Relaxed structures: P63mc InN(10-10) on Pbam PbZrO3(011)

4 cells of InN(10-10) on 1 of PbZrO3(011), with [0001] along [100]; the film is strained by +2.8% and +1.5% in the plane and −1.7% along its normal. The learned potential PET-MAD placed the film on the substrate, for up to three pairs of terminations. DFT then relaxed up to 6 Å on each side of the interface, with the rest of the substrate held and the rest of the film rigid, and the same atoms of each slab alone.

The interface (64 In, 64 N, 72 O, 24 Pb and 24 Zr atoms), relaxed in r2SCAN+rVV10:
248
Lattice="5.8805 0 0 0 14.369 0 0 0 57.6" pbc="T T F"
O 1.962 10.779 6.897
O 0.887 3.33 7.208
Pb 0.787 1.227 7.641
Pb 1.995 8.685 7.636
O 4.571 1.221 8.313
Zr 1.446 4.715 8.461
O 3.116 5.752 8.513
O 4.006 8.548 8.549
Zr 1.52 11.809 8.462
O 5.697 12.729 8.89
O 0.09 5.978 9.046
O 2.853 13.033 9.21
O 1.382 10.15 9.594
Zr 4.314 6.905 9.737
Pb 4.3 3.116 9.822
Zr 4.43 14.151 9.757
O 1.877 3.508 10.002
Pb 4.558 10.308 10.007
O 0.413 0.813 10.404
O 3.366 1.279 10.843
O 2.672 7.774 10.942
O 5.533 8.262 10.963
O 4.085 5.456 11.363
Zr 1.476 2.117 11.523
Zr 1.469 9.303 11.558
Pb 1.137 13.052 11.625
Pb 1.73 5.789 11.671
O 4.64 13.194 11.716
O 3.015 10.55 12.177
O 0.057 10.751 12.155
O 5.811 3.183 12.396
O 2.872 3.146 12.799
O 1.622 0.632 13.001
Pb 4.129 0.967 13.234
Zr 4.46 4.531 13.218
Pb 4.649 8.094 13.194
Zr 4.36 11.719 13.213
O 1.176 8.431 13.427
O 2.759 5.789 13.768
O 5.699 6.011 13.922
O 0.182 12.675 14.199
O 3.122 12.897 14.353
O 4.705 10.255 14.693
Pb 1.752 3.35 14.887
Zr 1.52 6.967 14.908
Pb 1.231 10.592 14.927
Zr 1.42 14.155 14.903
O 4.259 3.685 15.12
O 2.94 1.213 15.422
O 0 1.095 15.592
O 2.94 8.07 15.894
O 0 7.952 16.064
O 1.319 5.481 16.366
Zr 4.46 2.199 16.578
Pb 4.692 5.816 16.599
Zr 4.36 9.38 16.583
Pb 4.172 12.943 16.559
O 1.764 13.28 16.793
O 0.182 10.638 17.133
O 3.122 10.86 17.287
O 2.759 3.154 17.564
O 5.699 3.377 17.718
O 4.116 0.735 18.059
Pb 1.709 1.071 18.292
Zr 1.52 4.634 18.268
Pb 1.189 8.198 18.253
Zr 1.42 11.816 18.273
O 4.562 8.533 18.485
O 0 6.062 18.788
O 2.94 5.944 18.958
O 0 12.919 19.259
O 2.94 12.801 19.429
O 1.622 10.33 19.732
Pb 4.649 3.423 19.924
Zr 4.36 7.048 19.943
Zr 4.46 14.229 19.948
Pb 4.129 10.665 19.964
O 1.176 3.759 20.158
O 2.759 1.118 20.498
O 5.699 1.34 20.653
O 0.182 8.003 20.929
O 3.122 8.225 21.084
O 4.705 5.584 21.424
Zr 1.52 2.295 21.639
Zr 1.42 9.483 21.634
Pb 1.752 13.047 21.618
Pb 1.231 5.92 21.658
O 4.298 13.388 21.826
O 2.976 10.891 22.113
O 0.034 10.806 22.365
O 2.917 3.431 22.604
O 5.827 3.285 22.689
O 1.328 0.89 23.178
Pb 4.151 8.171 23.248
Pb 4.805 1.033 23.29
Zr 4.401 4.648 23.279
Zr 4.431 11.919 23.297
O 1.702 8.607 23.545
O 0.161 5.967 23.857
O 3.057 6.166 23.949
O 2.708 12.89 24.087
O 5.705 13.178 24.318
Pb 1.578 10.784 24.837
O 4.151 10.523 24.886
Pb 1.284 3.612 25.087
Zr 1.446 7.106 25.053
Zr 1.546 14.3 25.082
O 4.55 3.747 25.239
O 0.211 1.49 25.717
O 3.385 0.542 25.908
O 5.623 7.877 25.927
O 2.871 8.228 26.212
Pb 4.151 5.98 26.543
Zr 4.551 9.398 26.545
Zr 4.269 2.229 26.56
O 1.443 5.719 26.598
Pb 4.588 12.863 26.582
O 1.055 13.264 26.745
O 0.505 10.401 26.834
O 2.425 2.907 27.055
N 4.905 2.439 28.599
In 1.2 2.479 28.695
In 1.044 6.011 28.671
N 4.596 9.597 28.714
In 0.976 9.678 28.739
N 4.768 6.038 28.8
In 1.099 13.242 28.834
N 4.823 13.234 28.892
N 1.743 7.848 29.597
N 1.904 0.692 29.677
In 4.086 0.679 29.701
In 4.039 4.212 29.655
N 1.856 4.279 29.704
In 3.934 7.814 29.701
N 1.823 11.417 29.7
In 4.003 11.417 29.727
In 1.099 0.681 31.717
N 4.79 0.686 31.743
N 4.764 4.236 31.706
In 1.074 4.262 31.714
In 1.032 7.834 31.679
N 4.724 7.841 31.724
In 1.064 11.433 31.741
N 4.757 11.419 31.755
N 1.831 2.471 32.687
In 4.02 2.467 32.702
In 4.008 6.034 32.685
N 1.811 6.064 32.674
N 1.802 9.619 32.669
In 3.996 9.626 32.705
N 1.83 13.241 32.676
In 4.029 13.242 32.686
In 1.076 2.455 34.716
N 4.759 2.458 34.725
In 1.076 6.048 34.716
N 4.759 6.051 34.725
In 1.076 9.64 34.716
N 4.759 9.643 34.725
In 1.076 13.232 34.716
N 4.759 13.235 34.725
N 1.819 0.661 35.693
In 4.016 0.661 35.703
N 1.819 4.254 35.693
In 4.016 4.253 35.703
N 1.819 7.846 35.693
In 4.016 7.845 35.703
N 1.819 11.438 35.693
In 4.016 11.438 35.703
In 1.076 0.659 37.73
N 4.759 0.662 37.739
In 1.076 4.252 37.73
N 4.759 4.254 37.739
In 1.076 7.844 37.73
N 4.759 7.847 37.739
In 1.076 11.436 37.73
N 4.759 11.439 37.739
N 1.819 2.458 38.707
In 4.016 2.457 38.717
N 1.819 6.05 38.707
In 4.016 6.049 38.717
N 1.819 9.642 38.707
In 4.016 9.641 38.717
N 1.819 13.234 38.707
In 4.016 13.234 38.717
In 1.076 2.455 40.744
In 1.076 6.048 40.744
In 1.076 9.64 40.744
In 1.076 13.232 40.744
N 4.759 2.458 40.753
N 4.759 6.051 40.753
N 4.759 9.643 40.753
N 4.759 13.235 40.753
N 1.819 0.661 41.721
In 4.016 0.661 41.731
N 1.819 4.254 41.721
In 4.016 4.253 41.731
N 1.819 7.846 41.721
In 4.016 7.845 41.731
N 1.819 11.438 41.721
In 4.016 11.438 41.731
In 1.076 0.659 43.758
N 4.759 0.662 43.767
In 1.076 4.252 43.758
N 4.759 4.254 43.767
In 1.076 7.844 43.758
N 4.759 7.847 43.767
In 1.076 11.436 43.758
N 4.759 11.439 43.767
N 1.819 2.458 44.735
In 4.016 2.457 44.745
N 1.819 6.05 44.735
In 4.016 6.049 44.745
N 1.819 9.642 44.735
In 4.016 9.641 44.745
N 1.819 13.234 44.735
In 4.016 13.234 44.745
In 1.095 2.455 46.784
N 4.771 2.456 46.786
In 1.095 6.047 46.784
N 4.771 6.048 46.786
In 1.095 9.639 46.784
N 4.771 9.641 46.786
In 1.095 13.231 46.784
N 4.771 13.233 46.786
N 1.819 0.659 47.745
In 4 0.66 47.693
N 1.819 4.251 47.745
In 4 4.252 47.693
N 1.819 7.843 47.745
In 4 7.844 47.693
N 1.819 11.436 47.745
In 4 11.437 47.693
N 4.791 0.659 49.801
N 4.791 4.251 49.801
N 4.791 7.843 49.801
N 4.791 11.436 49.801
In 1.1 0.657 49.861
In 1.1 4.25 49.861
In 1.1 7.842 49.861
In 1.1 11.434 49.861
In 3.851 2.455 50.454
In 3.851 6.048 50.454
In 3.851 9.64 50.454
In 3.851 13.232 50.454
N 1.828 2.454 50.702
N 1.828 6.046 50.702
N 1.828 9.638 50.702
N 1.828 13.23 50.702

The strained slab of P63mc InN(10-10) alone (64 In and 64 N atoms), relaxed in r2SCAN+rVV10:
128
Lattice="5.8805 0 0 0 14.369 0 0 0 35.84" pbc="T T F"
N 4.755 2.462 6.945
N 4.754 6.054 6.946
N 4.755 9.647 6.946
N 4.755 13.239 6.945
In 0.903 2.462 7.184
In 0.903 6.055 7.184
In 0.903 9.647 7.184
In 0.903 13.239 7.184
In 4.03 0.666 7.786
In 4.03 4.258 7.786
In 4.03 7.851 7.786
In 4.03 11.443 7.786
N 1.843 0.666 7.855
N 1.843 4.259 7.856
N 1.843 7.851 7.856
N 1.843 11.443 7.855
N 4.758 0.667 9.905
N 4.758 4.26 9.905
N 4.758 7.852 9.905
N 4.759 11.444 9.905
In 1.057 0.667 9.95
In 1.057 4.259 9.95
In 1.057 7.852 9.95
In 1.058 11.444 9.95
N 1.833 2.463 10.868
In 4.034 2.464 10.862
N 1.833 6.055 10.868
In 4.034 6.056 10.862
N 1.833 9.648 10.868
In 4.034 9.648 10.862
N 1.833 13.24 10.868
In 4.034 13.24 10.862
In 1.076 2.463 12.906
N 4.759 2.466 12.915
In 1.076 6.056 12.906
N 4.759 6.058 12.915
In 1.076 9.648 12.906
N 4.759 9.651 12.915
In 1.076 13.24 12.906
N 4.759 13.243 12.915
N 1.819 0.669 13.883
In 4.017 0.668 13.893
N 1.819 4.261 13.883
In 4.017 4.261 13.893
N 1.819 7.854 13.883
In 4.017 7.853 13.893
N 1.819 11.446 13.883
In 4.017 11.445 13.893
In 1.076 0.667 15.92
N 4.759 0.67 15.929
In 1.076 4.259 15.92
N 4.759 4.262 15.929
In 1.076 7.852 15.92
N 4.759 7.854 15.929
In 1.076 11.444 15.92
N 4.759 11.447 15.929
N 1.819 2.465 16.897
In 4.017 2.465 16.907
N 1.819 6.058 16.897
In 4.017 6.057 16.907
N 1.819 9.65 16.897
In 4.017 9.649 16.907
N 1.819 13.242 16.897
In 4.017 13.241 16.907
In 1.076 2.463 18.934
N 4.759 2.466 18.943
In 1.076 6.056 18.934
N 4.759 6.058 18.943
In 1.076 9.648 18.934
N 4.759 9.651 18.943
In 1.076 13.24 18.934
N 4.759 13.243 18.943
N 1.819 0.669 19.911
In 4.017 0.668 19.921
N 1.819 4.261 19.911
In 4.017 4.261 19.921
N 1.819 7.854 19.911
In 4.017 7.853 19.921
N 1.819 11.446 19.911
In 4.017 11.445 19.921
In 1.076 0.667 21.948
In 1.076 4.259 21.948
In 1.076 7.852 21.948
In 1.076 11.444 21.948
N 4.759 0.67 21.957
N 4.759 4.262 21.957
N 4.759 7.854 21.957
N 4.759 11.447 21.957
N 1.819 2.465 22.925
In 4.017 2.465 22.935
N 1.819 6.058 22.925
In 4.017 6.057 22.935
N 1.819 9.65 22.925
In 4.017 9.649 22.935
N 1.819 13.242 22.925
In 4.017 13.241 22.935
In 1.095 2.462 24.974
N 4.771 2.464 24.976
In 1.095 6.055 24.974
N 4.771 6.056 24.976
In 1.095 9.647 24.974
N 4.771 9.648 24.976
In 1.095 13.239 24.974
N 4.771 13.241 24.976
N 1.819 0.666 25.935
In 4 0.667 25.883
N 1.819 4.259 25.935
In 4 4.26 25.883
N 1.819 7.851 25.935
In 4 7.852 25.883
N 1.819 11.443 25.935
In 4 11.444 25.883
N 4.791 0.667 27.991
N 4.791 4.259 27.991
N 4.791 7.851 27.991
N 4.791 11.444 27.991
In 1.1 0.665 28.051
In 1.1 4.257 28.051
In 1.1 7.85 28.051
In 1.1 11.442 28.051
In 3.852 2.463 28.644
In 3.852 6.056 28.644
In 3.852 9.648 28.644
In 3.852 13.24 28.644
N 1.828 2.461 28.892
N 1.828 6.054 28.892
N 1.828 9.646 28.892
N 1.828 13.238 28.892
